Relaxed structures: P63/mmc Co(0001) on P63mc CdS(0001)A

12 cells of Co(0001) on 4 of CdS(0001)A, with [01-10] along [11-20]; the film is strained by −2.9% and −2.9% in the plane and +3.1% along its normal. The learned potential PET-MAD placed the film on the substrate, for up to three pairs of terminations. DFT then relaxed up to 6 Å on each side of the interface, with the rest of the substrate held and the rest of the film rigid, and the same atoms of each slab alone.

The interface (Cd28Co72S28), relaxed in r2SCAN+rVV10:
128
Lattice="8.2985 0 0 -4.1492 7.1867 0 0 0 48" pbc="T T F"
S 2.058 1.144 6.868
S -0.062 4.819 6.87
S 4.183 4.824 6.872
Cd 3.745 2.622 7.848
Cd 2.059 5.546 7.847
Cd -2.087 5.992 7.829
Cd 0.375 2.621 7.852
S -0.014 2.397 10.342
S 4.146 2.396 10.34
S 2.067 5.999 10.338
S -2.083 5.993 10.393
Cd 2.066 1.191 11.175
Cd 6.214 1.201 11.175
Cd -0.017 4.802 11.175
Cd 4.15 4.799 11.174
S 2.075 1.198 13.716
S 6.224 1.198 13.716
S 0 4.791 13.716
S 4.149 4.791 13.716
Cd 0 2.396 14.556
Cd 4.149 2.396 14.556
Cd -2.075 5.989 14.556
Cd 2.075 5.989 14.556
S 0 2.396 17.096
S 4.149 2.396 17.096
S -2.075 5.989 17.096
S 2.075 5.989 17.096
Cd 2.075 1.198 17.936
Cd 6.224 1.198 17.936
Cd 0 4.791 17.936
Cd 4.149 4.791 17.936
S 2.075 1.198 20.477
S 6.224 1.198 20.477
S 0 4.791 20.477
S 4.149 4.791 20.477
Cd 0 2.396 21.316
Cd 4.149 2.396 21.316
Cd -2.075 5.989 21.316
Cd 2.075 5.989 21.316
S 0 2.396 23.857
S 4.149 2.396 23.857
S -2.075 5.989 23.857
S 2.075 5.989 23.857
Cd -0.001 4.878 24.649
Cd 2.146 1.156 24.651
Cd 6.148 1.156 24.652
Cd 4.147 4.793 24.806
Cd -0.004 2.401 26.855
S 6.109 1.117 27.161
S 2.2 1.152 27.156
S -0.027 4.939 27.156
S 4.141 4.796 27.335
Cd 4.175 2.407 28.365
Cd -2.101 6.016 28.364
Cd 2.06 5.964 28.364
S 0.004 2.414 29.392
Co 2.772 0.002 30.873
Co 6.907 0.005 30.869
Co 4.823 1.212 30.875
Co 2.781 2.411 30.874
Co 4.822 3.606 30.889
Co -1.392 4.821 30.874
Co 2.77 4.825 30.889
Co -3.449 5.991 30.887
Co 0.699 6.02 30.873
Co 0.71 1.165 30.955
Co 6.861 2.42 30.953
Co 0.726 3.654 30.954
Co 5.531 0.019 32.849
Co 1.39 -0.001 32.899
Co -0.697 1.212 32.889
Co 3.449 1.21 32.852
Co 1.382 2.409 32.892
Co 5.512 2.408 32.899
Co -0.693 3.611 32.891
Co 3.445 3.612 32.861
Co -2.767 4.798 32.858
Co 1.388 4.822 32.9
Co -0.687 5.999 32.853
Co 3.46 6.009 32.855
Co 2.769 0.02 34.96
Co 6.914 0.018 34.959
Co 0.692 1.218 34.964
Co 4.838 1.216 34.957
Co -1.382 2.417 34.964
Co 2.77 2.416 34.956
Co 0.694 3.615 34.968
Co 4.841 3.616 34.962
Co -1.383 4.815 34.956
Co 2.772 4.812 34.959
Co -3.458 6.005 34.959
Co 0.691 6.014 34.957
Co 1.383 0.018 36.955
Co 5.532 0.018 36.955
Co -0.692 1.216 36.955
Co 3.457 1.216 36.955
Co 1.383 2.414 36.955
Co 5.532 2.414 36.955
Co -0.692 3.611 36.955
Co 3.457 3.611 36.955
Co -2.767 4.809 36.955
Co 1.383 4.809 36.955
Co -0.692 6.007 36.955
Co 3.457 6.007 36.955
Co 2.766 0.018 39.019
Co 6.915 0.018 39.019
Co 0.691 1.216 39.019
Co 4.84 1.216 39.019
Co -1.384 2.414 39.019
Co 2.766 2.414 39.019
Co 0.691 3.611 39.019
Co 4.84 3.611 39.019
Co -1.384 4.809 39.019
Co 2.766 4.809 39.019
Co -3.458 6.007 39.019
Co 0.691 6.007 39.019
Co 1.383 0.018 41.084
Co 5.532 0.018 41.084
Co -0.692 1.216 41.084
Co 3.457 1.216 41.084
Co 1.383 2.414 41.084
Co 5.532 2.414 41.084
Co -0.692 3.611 41.084
Co 3.457 3.611 41.084
Co -2.767 4.809 41.084
Co 1.383 4.809 41.084
Co -0.692 6.007 41.084
Co 3.457 6.007 41.084

The strained slab of P63/mmc Co(0001) alone (Co72), relaxed in r2SCAN+rVV10:
72
Lattice="8.2985 0 0 -4.1492 7.1867 0 0 0 24" pbc="T T F"
Co 2.76 0.007 6.966
Co 6.909 0.007 6.966
Co 0.685 1.205 6.966
Co 4.834 1.205 6.966
Co 2.759 2.403 6.966
Co 6.909 2.403 6.966
Co 0.685 3.601 6.966
Co 4.834 3.601 6.966
Co -1.39 4.799 6.966
Co 2.759 4.799 6.966
Co 0.685 5.996 6.966
Co 4.834 5.996 6.966
Co 1.379 0.011 8.93
Co 5.528 0.011 8.93
Co -0.696 1.209 8.93
Co 3.453 1.209 8.93
Co 1.379 2.407 8.93
Co 5.528 2.407 8.93
Co -0.696 3.604 8.93
Co 3.453 3.604 8.93
Co -2.771 4.802 8.93
Co 1.379 4.802 8.93
Co -0.696 6 8.93
Co 3.453 6 8.93
Co 2.764 0.014 11.024
Co 6.913 0.014 11.024
Co 0.689 1.212 11.024
Co 4.838 1.212 11.024
Co -1.386 2.41 11.024
Co 2.764 2.41 11.024
Co 0.689 3.608 11.024
Co 4.838 3.608 11.024
Co -1.386 4.806 11.024
Co 2.763 4.806 11.024
Co -3.46 6.003 11.024
Co 0.689 6.003 11.024
Co 1.382 0.018 13.032
Co 5.531 0.018 13.032
Co -0.692 1.215 13.032
Co 3.457 1.215 13.032
Co 1.382 2.413 13.032
Co 5.531 2.413 13.032
Co -0.692 3.611 13.032
Co 3.457 3.611 13.032
Co -2.767 4.809 13.032
Co 1.382 4.809 13.032
Co -0.692 6.006 13.032
Co 3.457 6.006 13.032
Co 2.765 0.018 15.097
Co 6.915 0.018 15.097
Co 0.691 1.215 15.097
Co 4.84 1.215 15.097
Co -1.384 2.413 15.097
Co 2.765 2.413 15.097
Co 0.691 3.611 15.097
Co 4.84 3.611 15.097
Co -1.384 4.809 15.097
Co 2.765 4.809 15.097
Co -3.459 6.006 15.097
Co 0.691 6.006 15.097
Co 1.382 0.018 17.161
Co 5.531 0.018 17.161
Co -0.692 1.215 17.161
Co 3.457 1.215 17.161
Co 1.382 2.413 17.161
Co 5.531 2.413 17.161
Co -0.692 3.611 17.161
Co 3.457 3.611 17.161
Co -2.767 4.809 17.161
Co 1.382 4.809 17.161
Co -0.692 6.006 17.161
Co 3.457 6.006 17.161

The interface (Cd28Co72S28), relaxed in r2SCAN+rVV10:
128
Lattice="8.2985 0 0 -4.1492 7.1867 0 0 0 48" pbc="T T F"
Cd -0.062 2.398 7.107
S 4.138 4.802 8.038
S 1.906 1.29 8.403
S 6.316 1.287 8.402
S -0.014 4.655 8.404
Cd 4.098 2.542 9.062
Cd 2.188 5.937 9.062
Cd -2.219 5.955 9.079
Cd -0.033 2.427 9.808
S 4.149 2.393 11.672
S -2.072 5.99 11.682
S 2.072 5.99 11.676
S 0.002 2.389 12.18
Cd 2.075 1.198 12.598
Cd 6.224 1.198 12.598
Cd 0 4.791 12.598
Cd 4.149 4.791 12.598
S 2.075 1.198 15.139
S 6.224 1.198 15.139
S 0 4.791 15.139
S 4.149 4.791 15.139
Cd 0 2.396 15.978
Cd 4.149 2.396 15.978
Cd -2.075 5.989 15.978
Cd 2.075 5.989 15.978
S 0 2.396 18.519
S 4.149 2.396 18.519
S -2.075 5.989 18.519
S 2.075 5.989 18.519
Cd 2.075 1.198 19.359
Cd 6.224 1.198 19.359
Cd 0 4.791 19.359
Cd 4.149 4.791 19.359
S 2.075 1.198 21.899
S 6.224 1.198 21.899
S 0 4.791 21.899
S 4.149 4.791 21.899
Cd 0 2.396 22.739
Cd 4.149 2.396 22.739
Cd -2.075 5.989 22.739
Cd 2.075 5.989 22.739
S 0.093 2.542 25.209
S 4.137 2.461 25.248
S 1.976 6.014 25.228
S -2.017 5.95 25.434
Cd 2.06 1.246 26.029
Cd 6.303 1.272 25.995
Cd 4.029 4.879 26.041
Cd 0.173 4.762 26.493
Cd 7.591 0.635 28.301
Cd 4.957 2.124 28.289
Cd -2.025 5.742 28.343
S 1.938 1.126 28.701
S 3.823 4.53 28.704
S -0.683 3.524 28.815
S 0.979 6.623 28.888
Co 6.703 2.15 30.625
Co 4.597 5.702 30.632
Co 0.481 0.929 30.673
Co 4.628 0.922 30.673
Co 2.543 2.123 30.674
Co 0.494 3.349 30.703
Co 4.6 3.333 30.662
Co -1.589 4.532 30.715
Co 2.528 4.522 30.66
Co -1.616 6.935 30.701
Co 2.531 6.927 30.665
Co 0.448 5.698 30.759
Co 7.383 0.934 32.628
Co 5.309 2.137 32.63
Co -0.911 3.322 32.646
Co 3.233 3.328 32.631
Co 5.303 4.53 32.638
Co 3.231 5.727 32.627
Co -2.999 6.913 32.63
Co 3.241 0.937 32.651
Co 1.167 2.125 32.654
Co 1.169 4.516 32.697
Co -0.932 5.727 32.694
Co 1.158 6.918 32.657
Co 0.467 0.926 34.726
Co 4.617 0.928 34.735
Co 2.543 2.128 34.735
Co 6.689 2.12 34.734
Co 0.465 3.318 34.743
Co 4.617 3.321 34.726
Co -1.611 4.514 34.739
Co 2.55 4.522 34.737
Co 0.465 5.717 34.746
Co 4.619 5.717 34.728
Co -1.61 6.922 34.738
Co 2.546 6.915 34.731
Co 3.235 0.929 36.729
Co 7.385 0.929 36.729
Co 1.161 2.127 36.729
Co 5.31 2.127 36.729
Co -0.914 3.325 36.729
Co 3.235 3.325 36.729
Co 1.161 4.523 36.729
Co 5.31 4.523 36.729
Co -0.914 5.72 36.729
Co 3.235 5.72 36.729
Co -2.989 6.918 36.729
Co 1.161 6.918 36.729
Co 0.469 0.929 38.794
Co 4.618 0.929 38.794
Co 2.544 2.127 38.794
Co 6.693 2.127 38.794
Co 0.469 3.325 38.794
Co 4.618 3.325 38.794
Co -1.606 4.523 38.794
Co 2.544 4.523 38.794
Co 0.469 5.72 38.794
Co 4.618 5.72 38.794
Co -1.605 6.918 38.794
Co 2.544 6.918 38.794
Co 3.235 0.929 40.858
Co 7.385 0.929 40.858
Co 1.161 2.127 40.858
Co 5.31 2.127 40.858
Co -0.914 3.325 40.858
Co 3.235 3.325 40.858
Co 1.161 4.523 40.858
Co 5.31 4.523 40.858
Co -0.914 5.72 40.858
Co 3.235 5.72 40.858
Co -2.989 6.918 40.858
Co 1.161 6.918 40.858
